Relaxed structures: Sc2AgTiN4

Biaxial strain was applied to Sc2AgTiN4 in the (0001) plane. Positive strain is tensile. Indices refer to the conventional cell of the ordered crystal (P-6m2). The atoms and the rest of the lattice relaxed, so that the only stress is the imposed one.

Sc2AgTiN4 (P-6m2), -0.5% biaxial strain in the (0001) plane, relaxed in PBEsol (GPAW):
{"group": "P-6m2", "cell": {"a": 3.559, "c": 9.225}, "sites": [["Ag", "1f", "2/3", "1/3", 0.5], ["N", "1c", "1/3", "2/3", 0], ["N", "1d", "1/3", "2/3", 0.5], ["N", "2i", "2/3", "1/3", 0.2153], ["Sc", "2h", "1/3", "2/3", 0.258], ["Ti", "1e", "2/3", "1/3", 0]]}

Sc2AgTiN4 (P-6m2), -1% biaxial strain in the (0001) plane, relaxed in PBEsol (GPAW):
{"group": "P-6m2", "cell": {"a": 3.542, "c": 9.259}, "sites": [["Ag", "1f", "2/3", "1/3", 0.5], ["N", "1c", "1/3", "2/3", 0], ["N", "1d", "1/3", "2/3", 0.5], ["N", "2i", "2/3", "1/3", 0.2148], ["Sc", "2h", "1/3", "2/3", 0.2582], ["Ti", "1e", "2/3", "1/3", 0]]}

Sc2AgTiN4 (P-6m2), -1.5% biaxial strain in the (0001) plane, relaxed in PBEsol (GPAW):
{"group": "P-6m2", "cell": {"a": 3.524, "c": 9.294}, "sites": [["Ag", "1f", "2/3", "1/3", 0.5], ["N", "1c", "1/3", "2/3", 0], ["N", "1d", "1/3", "2/3", 0.5], ["N", "2i", "2/3", "1/3", 0.2144], ["Sc", "2h", "1/3", "2/3", 0.2585], ["Ti", "1e", "2/3", "1/3", 0]]}

Sc2AgTiN4 (P-6m2), -1.5% biaxial strain in the (0001) plane, other dimensions held, relaxed in PBEsol (GPAW):
{"group": "P-6m2", "cell": {"a": 3.524, "c": 9.189}, "sites": [["Ag", "1f", "2/3", "1/3", 0.5], ["N", "1c", "1/3", "2/3", 0], ["N", "1d", "1/3", "2/3", 0.5], ["N", "2i", "2/3", "1/3", 0.2155], ["Sc", "2h", "1/3", "2/3", 0.2586], ["Ti", "1e", "2/3", "1/3", 0]]}
